Relaxed structures: Pnma PdGe(111) on Fm-3m HfN(100)

2 cells of PdGe(111) on 9 of HfN(100), with [01-1] along [01-3]; the film is strained by +0.7% and −3.4% in the plane and +1.4% along its normal. The learned potential PET-MAD placed the film on the substrate, for up to three pairs of terminations. DFT then relaxed up to 6 Å on each side of the interface, with the rest of the substrate held and the rest of the film rigid, and the same atoms of each slab alone.

The interface (40 Ge, 54 Hf, 54 N and 40 Pd atoms), relaxed in r2SCAN+rVV10:
188
Lattice="3.192 6.3839 0 -12.7679 3.192 0 0 0 40.32" pbc="T T F"
N -12.761 3.192 7.166
N -9.569 3.192 7.166
N -6.377 3.192 7.166
N -3.185 3.192 7.166
N 0.007 3.192 7.166
N -9.569 6.384 7.166
N -6.377 6.384 7.166
N -3.185 6.384 7.166
N 0.007 6.384 7.166
Hf -4.783 1.596 7.367
Hf -1.591 1.596 7.367
Hf -11.167 4.788 7.367
Hf -7.975 4.788 7.367
Hf -4.783 4.788 7.367
Hf -1.591 4.788 7.367
Hf 1.601 4.788 7.367
Hf -7.975 7.98 7.367
Hf -4.783 7.98 7.367
N -4.784 1.595 9.505
N -1.592 1.595 9.505
Hf -12.766 3.191 9.527
Hf -9.574 3.191 9.527
Hf -6.382 3.191 9.527
Hf -3.19 3.191 9.527
Hf 0.002 3.191 9.527
N -11.168 4.787 9.505
N -7.976 4.787 9.505
N -4.784 4.787 9.505
N -1.592 4.787 9.505
N 1.6 4.787 9.505
Hf -9.574 6.383 9.527
Hf -6.382 6.383 9.527
Hf -3.19 6.383 9.527
Hf 0.002 6.383 9.527
N -7.976 7.979 9.505
N -4.784 7.979 9.505
N 0 0 11.778
Hf -4.788 1.596 11.778
Hf -1.596 1.596 11.778
N -9.576 3.192 11.778
N -6.384 3.192 11.778
N -3.192 3.192 11.778
N 0 3.192 11.778
Hf -11.172 4.788 11.778
Hf -7.98 4.788 11.778
Hf -4.788 4.788 11.778
Hf -1.596 4.788 11.778
Hf 1.596 4.788 11.778
N -9.576 6.384 11.778
N -6.384 6.384 11.778
N -3.192 6.384 11.778
N 0 6.384 11.778
Hf -7.98 7.98 11.778
Hf -4.788 7.98 11.778
N -4.781 1.597 14.003
N -1.597 1.59 13.986
Hf 0.008 3.185 14.049
N -11.166 4.786 14
N -7.977 4.791 14.001
N -4.785 4.784 13.992
N -1.59 4.783 13.992
N 1.603 4.785 13.997
N -7.974 7.978 14.014
N -4.788 7.983 14.004
Hf -9.567 3.196 14.066
Hf -6.381 3.194 14.071
Hf -3.191 3.196 14.053
Hf -9.572 6.384 14.056
Hf -6.377 6.379 14.066
Hf -3.194 6.385 14.075
Hf 0 6.373 14.065
Hf -9.569 9.573 14.059
Hf -4.79 1.587 16.277
Hf -1.571 1.591 16.256
Hf -11.164 4.807 16.288
Hf -7.966 4.817 16.292
Hf -4.783 4.785 16.272
Hf -1.591 4.753 16.271
Hf 1.611 4.756 16.282
Hf -7.975 7.985 16.286
Hf -4.767 7.984 16.29
N -9.557 3.207 16.382
N -6.373 3.2 16.396
N -3.193 3.172 16.36
N 0.007 3.183 16.39
N -9.561 6.385 16.407
N -6.364 6.4 16.413
N -3.183 6.372 16.422
N 0.003 6.364 16.356
N -9.566 9.57 16.393
N -1.624 1.537 18.405
N -1.588 4.728 18.427
N -7.983 7.989 18.434
N -4.807 1.61 18.487
N -11.181 4.809 18.451
N -4.768 4.784 18.472
N 1.623 4.777 18.497
N -7.915 4.856 18.464
Hf 0.039 6.304 18.548
N -4.758 7.978 18.504
Hf -9.518 3.237 18.605
Hf -3.17 3.16 18.637
Hf 0 0.034 18.663
Hf -6.363 3.215 18.688
Hf -6.353 6.406 18.687
Hf -3.185 6.354 18.663
Hf -0.015 3.146 18.822
Hf -9.605 6.388 18.826
Pd -7.789 8.297 20.551
Pd -1.348 7.115 20.663
Pd -9.424 4.375 21.06
Pd -2.889 2.973 21.193
Ge -0.774 1.75 21.251
Ge -7.223 3.356 21.38
Pd -5.1 4.754 21.59
Ge 0.143 5.338 21.566
Pd 1.262 3.136 21.682
Ge -2.577 5.247 21.76
Ge -9.043 6.624 21.831
Ge -6.19 6.907 21.763
Pd 2.583 5.679 21.913
Pd -3.753 7.331 22.127
Ge -11.295 3.696 22.345
Ge -4.863 2.315 22.489
Pd -2.527 1.038 23.111
Pd -8.919 2.636 23.195
Pd -1.078 3.693 23.297
Pd -7.488 5.193 23.306
Ge 1.075 2.628 24.16
Ge -5.27 4.296 24.161
Pd -3.097 5.489 24.429
Pd -9.545 7.049 24.394
Ge 2.187 6.116 24.539
Ge -0.571 5.768 24.587
Ge -7.01 7.323 24.593
Ge -4.175 7.718 24.631
Pd -11.26 3.2 24.818
Pd -4.832 1.625 24.89
Ge -2.723 2.93 24.975
Ge -9.159 4.515 25.008
Pd -0.551 1.896 25.837
Pd -6.936 3.516 25.834
Pd 0.927 4.405 26.122
Pd -5.457 6.001 26.122
Ge -3.235 4.998 26.933
Ge -9.619 6.594 26.933
Pd -1.124 6.278 27.169
Pd -7.508 7.874 27.169
Ge -5.407 2.137 27.308
Ge -11.791 3.733 27.308
Ge 1.395 6.573 27.384
Ge -4.989 8.169 27.384
Pd -2.888 2.434 27.526
Pd -9.272 4.03 27.526
Ge -0.779 3.713 27.761
Ge -7.163 5.309 27.761
Pd -4.942 4.283 28.565
Pd -11.326 5.879 28.565
Pd -3.461 6.8 28.819
Pd -9.845 8.396 28.819
Ge -1.269 5.785 29.695
Ge -7.652 7.381 29.695
Pd -2.355 0.687 29.83
Pd -8.739 2.283 29.83
Ge 0.162 0.963 30.149
Ge -6.222 2.559 30.149
Ge -3.462 2.904 30.134
Ge -9.846 4.5 30.134
Pd -0.923 3.214 30.224
Pd -7.307 4.81 30.224
Ge 1.195 4.536 30.456
Ge -5.189 6.132 30.456
Pd -2.981 5.082 31.263
Pd -9.365 6.677 31.263
Pd -1.486 7.545 31.613
Pd -7.87 9.141 31.613
Ge 0.618 6.485 32.443
Ge -5.766 8.081 32.443
Pd -0.398 1.341 32.542
Pd -6.782 2.937 32.542
Pd 0.937 3.894 32.773
Pd -5.447 5.49 32.773
Ge -4.167 3.321 32.944
Ge -1.532 3.526 32.855
Ge -10.551 4.917 32.944
Ge -7.916 5.122 32.855
Ge -3.367 6.856 33.172
Ge -9.75 8.452 33.172

The strained slab of Pnma PdGe(111) alone (40 Ge and 40 Pd atoms), relaxed in r2SCAN+rVV10:
80
Lattice="3.192 6.3839 0 -12.7679 3.192 0 0 0 25.6" pbc="T T F"
Pd -1.176 6.813 6.559
Pd -7.561 8.408 6.559
Pd -2.847 2.849 6.84
Pd -9.231 4.445 6.84
Ge -0.715 1.733 7.197
Ge -7.099 3.33 7.197
Ge -2.537 5.099 7.607
Ge 0.309 5.297 7.61
Ge -8.92 6.694 7.607
Ge -6.075 6.893 7.611
Pd 1.382 3.103 7.749
Pd -5.002 4.7 7.75
Pd 2.712 5.666 8.034
Pd -3.672 7.262 8.034
Ge -4.746 2.19 8.172
Ge -11.13 3.786 8.172
Pd -2.459 1.086 9.03
Pd -8.843 2.682 9.03
Pd -1.035 3.618 9.184
Pd -7.418 5.214 9.185
Ge 1.159 2.618 10.135
Ge -5.224 4.213 10.135
Pd -3.066 5.451 10.285
Pd -9.45 7.047 10.285
Ge -0.549 5.753 10.452
Ge 2.246 6.114 10.468
Ge -6.933 7.349 10.453
Ge -4.138 7.71 10.468
Pd -4.825 1.621 10.681
Pd -11.209 3.217 10.681
Ge -2.715 2.92 10.865
Ge -9.099 4.516 10.865
Pd -0.516 1.901 11.756
Pd -6.9 3.497 11.756
Pd 0.98 4.401 12.002
Pd -5.404 5.997 12.002
Ge -3.181 4.995 12.813
Ge -9.565 6.59 12.813
Pd -1.071 6.274 13.05
Pd -7.454 7.87 13.05
Ge -5.354 2.133 13.188
Ge -11.738 3.729 13.188
Ge 1.449 6.57 13.264
Ge -4.935 8.166 13.264
Pd -2.834 2.43 13.406
Pd -9.218 4.026 13.406
Ge -0.725 3.71 13.641
Ge -7.109 5.306 13.641
Pd -4.888 4.279 14.446
Pd -11.272 5.875 14.446
Pd -3.407 6.796 14.699
Pd -9.791 8.393 14.699
Ge -1.215 5.782 15.575
Ge -7.599 7.378 15.575
Pd -2.302 0.683 15.71
Pd -8.685 2.279 15.71
Ge 0.216 0.959 16.029
Ge -6.168 2.555 16.029
Ge -3.408 2.9 16.015
Ge -9.792 4.496 16.015
Pd -0.869 3.21 16.104
Pd -7.253 4.806 16.104
Ge 1.248 4.532 16.337
Ge -5.136 6.128 16.337
Pd -2.927 5.078 17.143
Pd -9.311 6.674 17.143
Pd -4.624 1.157 17.493
Pd -11.008 2.753 17.493
Ge 0.671 6.481 18.323
Ge -5.712 8.077 18.323
Pd -0.344 1.337 18.423
Pd -6.728 2.933 18.423
Ge -1.479 3.523 18.736
Pd 0.991 3.89 18.653
Ge -7.863 5.119 18.736
Pd -5.393 5.486 18.653
Ge -4.114 3.318 18.824
Ge -10.498 4.914 18.824
Ge -3.313 6.852 19.052
Ge -9.697 8.448 19.052

The interface (40 Ge, 54 Hf, 54 N and 40 Pd atoms), relaxed in r2SCAN+rVV10:
188
Lattice="3.192 6.3839 0 -12.7679 3.192 0 0 0 40.32" pbc="T T F"
N -12.761 3.192 7.143
N -9.569 3.192 7.143
N -6.377 3.192 7.143
N -3.185 3.192 7.143
N 0.007 3.192 7.143
N -9.569 6.384 7.143
N -6.377 6.384 7.143
N -3.185 6.384 7.143
N 0.007 6.384 7.143
Hf -4.783 1.596 7.344
Hf -1.591 1.596 7.344
Hf -11.167 4.788 7.344
Hf -7.975 4.788 7.344
Hf -4.783 4.788 7.344
Hf -1.591 4.788 7.344
Hf 1.601 4.788 7.344
Hf -7.975 7.98 7.344
Hf -4.783 7.98 7.344
N -4.784 1.595 9.483
N -1.592 1.595 9.483
Hf -12.766 3.191 9.504
Hf -9.574 3.191 9.504
Hf -6.382 3.191 9.504
Hf -3.19 3.191 9.504
Hf 0.002 3.191 9.504
N -11.168 4.787 9.483
N -7.976 4.787 9.483
N -4.784 4.787 9.483
N -1.592 4.787 9.483
N 1.6 4.787 9.483
Hf -9.574 6.383 9.504
Hf -6.382 6.383 9.504
Hf -3.19 6.383 9.504
Hf 0.002 6.383 9.504
N -7.976 7.979 9.483
N -4.784 7.979 9.483
N 0 0 11.756
Hf -4.788 1.596 11.756
Hf -1.596 1.596 11.756
N -9.576 3.192 11.756
N -6.384 3.192 11.756
N -3.192 3.192 11.756
N 0 3.192 11.756
Hf -11.172 4.788 11.756
Hf -7.98 4.788 11.756
Hf -4.788 4.788 11.756
Hf -1.596 4.788 11.756
Hf 1.596 4.788 11.756
N -9.576 6.384 11.756
N -6.384 6.384 11.756
N -3.192 6.384 11.756
N 0 6.384 11.756
Hf -7.98 7.98 11.756
Hf -4.788 7.98 11.756
N -4.779 1.589 13.982
N -1.598 1.583 14.003
Hf -9.586 3.187 14.048
Hf -6.379 3.182 14.029
Hf -3.184 3.189 14.038
Hf 0.003 3.188 14.048
N -11.174 4.786 13.979
N -7.978 4.784 13.98
N -4.789 4.782 13.973
N -1.589 4.79 13.985
N 1.59 4.789 13.983
Hf -9.576 6.387 14.037
Hf -6.381 6.388 14.033
Hf -3.185 6.38 14.026
Hf -0.001 6.377 14.007
N -7.982 7.973 13.978
N -4.783 7.98 13.978
Hf -9.58 9.565 14.04
Hf -7.976 4.792 16.236
Hf -4.768 4.798 16.245
Hf -4.786 7.954 16.247
Hf -4.772 1.56 16.271
Hf -1.612 1.574 16.295
N -6.373 3.179 16.308
Hf -11.183 4.78 16.265
Hf -1.583 4.804 16.283
Hf 1.588 4.797 16.27
N 0.006 6.374 16.307
Hf -8.001 7.965 16.262
N -9.577 3.176 16.374
N -3.187 3.189 16.367
N -0.006 3.181 16.38
N -9.583 6.373 16.376
N -6.386 6.382 16.363
N -3.187 6.382 16.363
N 3.187 6.374 16.398
N -4.742 1.557 18.436
N -11.152 4.757 18.436
N -7.968 4.777 18.41
N -4.793 4.782 18.415
N -1.592 4.83 18.421
N 1.584 4.769 18.443
N -4.779 7.985 18.443
N -1.645 1.519 18.454
Hf -6.398 3.168 18.517
N -7.994 7.96 18.452
Hf -9.613 3.152 18.578
Hf -3.252 3.207 18.601
Hf 0.05 3.225 18.602
Hf -9.548 6.358 18.703
Hf -6.333 6.372 18.679
Hf -3.191 6.375 18.761
Hf 3.152 6.366 18.756
Hf -0.031 6.355 19.064
Pd -1.623 2.248 20.575
Pd -7.955 4.371 20.567
Ge -5.735 2.974 21.128
Ge 0.71 1.66 21.23
Ge 1.576 5.221 21.257
Ge -4.815 6.491 21.285
Pd -3.579 4.258 21.419
Ge -1.063 4.575 21.371
Pd -10.013 6.231 21.447
Ge -7.457 6.634 21.446
Pd -2.296 6.735 21.514
Pd -8.694 8.746 21.595
Ge -3.495 1.669 21.937
Ge -9.72 3.44 21.875
Pd -7.542 2.292 22.666
Pd -1.113 0.798 22.887
Pd -6.095 4.862 22.913
Pd 0.382 3.342 23.142
Ge -3.894 3.856 23.858
Ge -10.22 5.404 23.867
Pd -1.755 5.124 24.002
Pd -8.123 6.732 24.004
Ge -5.597 6.999 24.204
Ge -2.84 7.351 24.157
Ge -9.194 8.962 24.24
Ge 0.786 5.491 24.26
Pd -3.529 1.296 24.445
Pd -9.872 2.871 24.399
Ge -7.755 4.157 24.614
Ge -1.405 2.618 24.669
Pd -5.584 3.132 25.467
Pd -11.941 4.744 25.503
Pd -4.081 5.652 25.749
Pd -10.477 7.249 25.723
Ge -1.863 4.639 26.556
Ge -8.247 6.235 26.556
Pd 0.248 5.918 26.793
Pd -6.136 7.514 26.793
Ge -4.035 1.778 26.931
Ge -10.419 3.374 26.931
Ge 2.767 6.214 27.007
Ge -3.617 7.81 27.007
Pd -1.515 2.075 27.149
Pd -7.899 3.671 27.149
Ge 0.593 3.354 27.384
Ge -5.791 4.95 27.384
Pd -3.569 3.948 28.195
Pd -9.953 5.544 28.195
Pd -2.079 6.462 28.462
Pd -8.463 8.058 28.462
Ge 0.109 5.413 29.296
Ge -6.275 7.009 29.296
Pd -0.978 0.328 29.463
Pd -7.362 1.924 29.463
Ge -4.85 2.238 29.749
Ge -2.066 2.567 29.729
Ge -11.234 3.834 29.749
Ge -8.45 4.163 29.729
Pd 0.459 2.873 29.896
Pd -5.925 4.47 29.896
Ge -3.796 5.764 30.091
Ge -10.18 7.36 30.091
Pd -1.614 4.736 30.878
Pd -7.998 6.332 30.878
Pd -3.328 0.848 31.142
Pd -9.712 2.444 31.142
Ge 2.102 6.173 32.004
Ge -4.281 7.769 32.004
Pd -5.334 2.574 32.228
Pd -11.718 4.17 32.228
Pd -4.026 5.15 32.427
Pd -10.41 6.746 32.427
Ge -2.779 2.972 32.521
Ge -9.163 4.568 32.521
Ge -0.213 3.053 32.596
Ge -6.597 4.649 32.596
Ge -1.933 6.484 32.908
Ge -8.317 8.08 32.908
Pd 0.192 5.327 33.201
Pd -6.192 6.923 33.201

The strained slab of Pnma PdGe(111) alone (40 Ge and 40 Pd atoms), relaxed in r2SCAN+rVV10:
80
Lattice="3.192 6.3839 0 -12.7679 3.192 0 0 0 25.6" pbc="T T F"
Pd -1.407 2.643 6.561
Pd -7.791 4.239 6.561
Ge 0.721 1.476 6.857
Ge -5.663 3.072 6.857
Ge -1.069 4.951 7.107
Ge -7.453 6.547 7.107
Ge 1.52 4.964 7.261
Ge -4.864 6.56 7.261
Pd -3.571 4.409 7.371
Pd -9.955 6.005 7.371
Pd -2.343 6.983 7.54
Pd -8.727 8.579 7.54
Ge -3.35 1.759 7.653
Ge -9.734 3.355 7.653
Pd -1.129 0.733 8.6
Pd -7.513 2.329 8.6
Pd 0.38 3.22 8.87
Pd -6.003 4.816 8.87
Ge -3.827 3.793 9.702
Ge -10.211 5.389 9.702
Pd -1.707 5.104 9.86
Pd -8.091 6.7 9.86
Ge 0.803 5.407 10.041
Ge -5.581 7.002 10.041
Ge -2.785 7.344 10.019
Ge -9.168 8.94 10.019
Pd -3.474 1.26 10.263
Pd -9.858 2.856 10.263
Ge -1.368 2.557 10.452
Ge -7.752 4.153 10.452
Pd -5.543 3.115 11.332
Pd -11.927 4.711 11.332
Pd -4.062 5.633 11.57
Pd -10.446 7.229 11.57
Ge -1.835 4.605 12.382
Ge -8.219 6.201 12.382
Pd 0.275 5.884 12.619
Pd -6.108 7.48 12.619
Ge -4.008 1.743 12.757
Ge -10.392 3.339 12.757
Ge 2.795 6.18 12.833
Ge -3.589 7.776 12.833
Pd -1.488 2.04 12.975
Pd -7.872 3.636 12.975
Ge 0.621 3.32 13.21
Ge -5.763 4.916 13.21
Pd -3.542 3.914 14.021
Pd -9.926 5.51 14.021
Pd -2.052 6.428 14.288
Pd -8.435 8.024 14.288
Ge 0.137 5.378 15.122
Ge -6.247 6.974 15.122
Pd -0.951 0.294 15.289
Pd -7.335 1.89 15.289
Ge -4.823 2.203 15.575
Ge -2.039 2.532 15.555
Ge -11.207 3.799 15.575
Ge -8.423 4.128 15.555
Pd 0.487 2.839 15.723
Pd -5.897 4.435 15.723
Ge -3.769 5.729 15.917
Ge -10.153 7.325 15.917
Pd -1.586 4.702 16.704
Pd -7.97 6.298 16.704
Pd -0.109 7.198 16.968
Pd -6.493 8.794 16.968
Ge 2.13 6.139 17.83
Ge -4.254 7.735 17.83
Pd -5.307 2.539 18.054
Pd -11.691 4.136 18.054
Ge -2.752 2.938 18.347
Ge -9.136 4.534 18.347
Pd -3.999 5.116 18.253
Pd -10.383 6.712 18.253
Ge -0.186 3.018 18.422
Ge -6.57 4.614 18.422
Ge -1.905 6.45 18.735
Ge -8.289 8.046 18.735
Pd 0.22 5.293 19.027
Pd -6.164 6.889 19.027

The interface (40 Ge, 54 Hf, 54 N and 40 Pd atoms), relaxed in r2SCAN+rVV10:
188
Lattice="3.192 6.3839 0 -12.7679 3.192 0 0 0 40.32" pbc="T T F"
N -12.761 3.192 7.022
N -9.569 3.192 7.022
N -6.377 3.192 7.022
N -3.185 3.192 7.022
N 0.007 3.192 7.022
N -9.569 6.384 7.022
N -6.377 6.384 7.022
N -3.185 6.384 7.022
N 0.007 6.384 7.022
Hf -4.783 1.596 7.223
Hf -1.591 1.596 7.223
Hf -11.167 4.788 7.223
Hf -7.975 4.788 7.223
Hf -4.783 4.788 7.223
Hf -1.591 4.788 7.223
Hf 1.601 4.788 7.223
Hf -7.975 7.98 7.223
Hf -4.783 7.98 7.223
N -4.784 1.595 9.362
N -1.592 1.595 9.362
Hf -12.766 3.191 9.383
Hf -9.574 3.191 9.383
Hf -6.382 3.191 9.383
Hf -3.19 3.191 9.383
Hf 0.002 3.191 9.383
N -11.168 4.787 9.362
N -7.976 4.787 9.362
N -4.784 4.787 9.362
N -1.592 4.787 9.362
N 1.6 4.787 9.362
Hf -9.574 6.383 9.383
Hf -6.382 6.383 9.383
Hf -3.19 6.383 9.383
Hf 0.002 6.383 9.383
N -7.976 7.979 9.362
N -4.784 7.979 9.362
N 0 0 11.635
Hf -4.788 1.596 11.635
Hf -1.596 1.596 11.635
N -9.576 3.192 11.635
N -6.384 3.192 11.635
N -3.192 3.192 11.635
N 0 3.192 11.635
Hf -11.172 4.788 11.635
Hf -7.98 4.788 11.635
Hf -4.788 4.788 11.635
Hf -1.596 4.788 11.635
Hf 1.596 4.788 11.635
N -9.576 6.384 11.635
N -6.384 6.384 11.635
N -3.192 6.384 11.635
N 0 6.384 11.635
Hf -7.98 7.98 11.635
Hf -4.788 7.98 11.635
N -4.788 1.598 13.86
N -1.588 1.598 13.856
Hf -9.572 3.188 13.897
Hf -6.386 3.199 13.918
Hf -3.191 3.198 13.923
Hf 0.013 3.196 13.917
N -11.161 4.785 13.867
N -7.979 4.788 13.883
N -4.79 4.795 13.864
N -1.593 4.789 13.854
N 1.606 4.791 13.859
Hf -9.56 6.384 13.913
Hf -6.381 6.391 13.902
Hf -3.195 6.389 13.914
Hf 0.003 6.385 13.913
N -7.969 7.982 13.885
N -4.787 7.987 13.88
Hf -9.566 9.572 13.914
Hf -4.792 1.605 16.14
Hf -1.587 1.584 16.132
Hf -1.586 4.811 16.118
Hf 1.627 4.792 16.137
N -9.565 3.194 16.227
N -6.375 3.199 16.248
N -3.185 3.201 16.229
N 0.014 3.19 16.185
Hf -11.139 4.768 16.16
Hf -7.974 4.792 16.189
Hf -4.793 4.82 16.156
N -3.185 6.398 16.245
N 0.009 6.39 16.231
Hf -7.955 7.982 16.197
Hf -4.805 7.988 16.186
N -12.756 3.197 16.253
N -9.563 6.387 16.261
N -6.378 6.39 16.265
N -4.765 1.621 18.307
N -1.593 1.628 18.319
N -11.167 4.787 18.297
N -8.011 4.756 18.346
N -4.75 4.791 18.281
N -1.577 4.768 18.329
N 1.608 4.797 18.3
N -7.966 8.018 18.329
N -4.748 8.014 18.325
Hf 0.016 3.229 18.395
Hf -6.357 3.206 18.541
Hf -3.159 3.208 18.459
Hf -0.039 0.019 18.623
Hf -9.542 6.34 18.607
Hf -3.154 6.401 18.608
Hf -0.024 6.412 18.576
Hf -9.604 3.196 18.835
Hf -6.339 6.373 18.788
Ge 0.151 2.696 21.017
Ge -6.201 4.583 20.988
Ge -8.039 7.335 21.03
Ge -1.613 6.252 21.14
Ge 1.152 6.408 21.139
Pd -10.519 7.296 21.148
Ge -5.345 8.035 21.072
Ge -10.124 4.714 21.198
Pd -4.093 5.95 21.223
Pd -12.2 3.309 21.331
Ge -3.697 3.285 21.3
Pd -5.95 2.087 21.41
Pd -8.096 3.785 22.425
Pd -1.661 2.122 22.541
Pd -0.173 4.672 22.693
Pd -6.533 6.282 22.836
Ge -10.753 6.776 23.55
Ge -4.337 5.155 23.564
Pd -2.249 6.511 23.699
Pd -8.613 8.034 23.735
Ge -0.134 0.681 23.888
Ge -6.557 2.367 23.901
Ge 0.264 6.806 23.941
Ge -6.1 8.451 23.927
Pd -4.064 2.667 23.989
Pd -10.44 4.254 23.991
Ge -1.921 3.947 24.318
Ge -8.314 5.498 24.322
Pd 0.295 2.869 25.147
Pd -6.054 4.504 25.217
Pd 1.772 5.383 25.427
Pd -4.598 7.003 25.42
Ge -2.375 5.981 26.237
Ge -8.759 7.577 26.237
Pd -3.456 0.876 26.474
Pd -9.84 2.472 26.474
Ge -4.547 3.119 26.613
Ge -10.931 4.715 26.613
Ge -0.937 1.172 26.688
Ge -7.321 2.768 26.688
Pd -2.027 3.416 26.83
Pd -8.411 5.012 26.83
Ge 0.081 4.696 27.065
Ge -6.303 6.292 27.065
Pd -4.081 5.29 27.877
Pd -10.465 6.886 27.877
Pd -2.595 7.812 28.177
Pd -8.979 9.408 28.177
Ge -0.41 6.767 28.995
Ge -6.794 8.363 28.995
Pd -1.495 1.687 29.177
Pd -7.879 3.283 29.177
Ge -5.362 3.599 29.401
Ge -2.581 3.938 29.421
Ge -11.746 5.195 29.401
Ge -8.965 5.533 29.421
Pd -0.059 4.24 29.57
Pd -6.444 5.836 29.57
Ge 2.088 5.486 29.763
Ge -4.296 7.082 29.763
Pd -2.097 6.068 30.658
Pd -8.481 7.664 30.658
Pd -3.875 2.209 30.808
Pd -10.259 3.805 30.808
Ge -1.599 1.155 31.676
Ge -7.983 2.751 31.676
Pd 0.535 2.404 31.844
Pd -5.849 4 31.844
Ge -3.438 4.388 32.237
Ge -0.582 4.612 32.19
Pd 1.904 5.027 32.153
Ge -9.822 5.984 32.237
Ge -6.966 6.208 32.19
Pd -4.48 6.623 32.153
Ge -5.588 1.587 32.67
Ge -11.972 3.183 32.67
Pd -0.281 6.837 33.031
Pd -6.665 8.432 33.031
Pd -1.923 2.922 33.335
Pd -8.307 4.518 33.335

The strained slab of Pnma PdGe(111) alone (40 Ge and 40 Pd atoms), relaxed in r2SCAN+rVV10:
80
Lattice="3.192 6.3839 0 -12.7679 3.192 0 0 0 25.6" pbc="T T F"
Ge 0.274 2.888 6.526
Ge -6.11 4.484 6.526
Ge -1.566 6.238 6.845
Ge 1.076 6.409 6.804
Ge -7.95 7.834 6.845
Ge -5.308 8.005 6.804
Pd -4.017 5.85 6.95
Pd -10.401 7.446 6.95
Pd -5.928 2.004 7.17
Ge -3.711 3.243 7.167
Pd -12.312 3.6 7.17
Ge -10.094 4.838 7.166
Pd -1.617 2.203 8.093
Pd -8 3.799 8.093
Pd -0.115 4.66 8.432
Pd -6.499 6.256 8.432
Ge -4.29 5.222 9.274
Ge -10.674 6.818 9.275
Pd -2.17 6.548 9.485
Pd -8.554 8.144 9.485
Ge -0.074 0.821 9.571
Ge -6.458 2.416 9.571
Ge 0.34 6.856 9.591
Ge -6.044 8.453 9.591
Pd -3.964 2.695 9.836
Pd -10.348 4.291 9.836
Ge -1.852 3.973 10.002
Ge -8.235 5.569 10.002
Pd 0.366 2.962 10.911
Pd -6.018 4.558 10.911
Pd 1.842 5.475 11.137
Pd -4.542 7.071 11.137
Ge -2.312 6.04 11.957
Ge -8.696 7.636 11.957
Pd -3.393 0.935 12.194
Pd -9.777 2.531 12.194
Ge -4.484 3.178 12.332
Ge -10.868 4.774 12.332
Ge -0.874 1.231 12.408
Ge -7.258 2.827 12.408
Pd -1.964 3.475 12.55
Pd -8.348 5.071 12.55
Ge 0.144 4.755 12.785
Ge -6.24 6.351 12.785
Pd -4.018 5.349 13.596
Pd -10.402 6.945 13.596
Pd -5.724 1.487 13.896
Pd -12.108 3.083 13.896
Ge -0.347 6.826 14.714
Ge -6.731 8.422 14.714
Pd -1.432 1.746 14.896
Pd -7.816 3.342 14.896
Ge -5.299 3.658 15.121
Ge -2.518 3.997 15.141
Ge -11.683 5.255 15.121
Ge -8.902 5.593 15.141
Pd 0.004 4.299 15.289
Pd -6.38 5.895 15.289
Ge 2.151 5.545 15.482
Ge -4.233 7.141 15.482
Pd -2.034 6.127 16.377
Pd -8.418 7.723 16.377
Pd -3.812 2.268 16.528
Pd -10.196 3.864 16.528
Ge -1.536 1.214 17.395
Ge -7.92 2.81 17.395
Pd 0.598 2.463 17.564
Pd -5.786 4.059 17.564
Ge -0.519 4.671 17.909
Pd 1.967 5.086 17.873
Ge -6.903 6.267 17.909
Pd -4.417 6.682 17.873
Ge -3.375 4.447 17.956
Ge -9.759 6.043 17.956
Ge -5.525 1.646 18.389
Ge -11.909 3.242 18.389
Pd -0.218 6.896 18.75
Pd -6.602 8.492 18.75
Pd -1.86 2.981 19.054
Pd -8.244 4.577 19.054
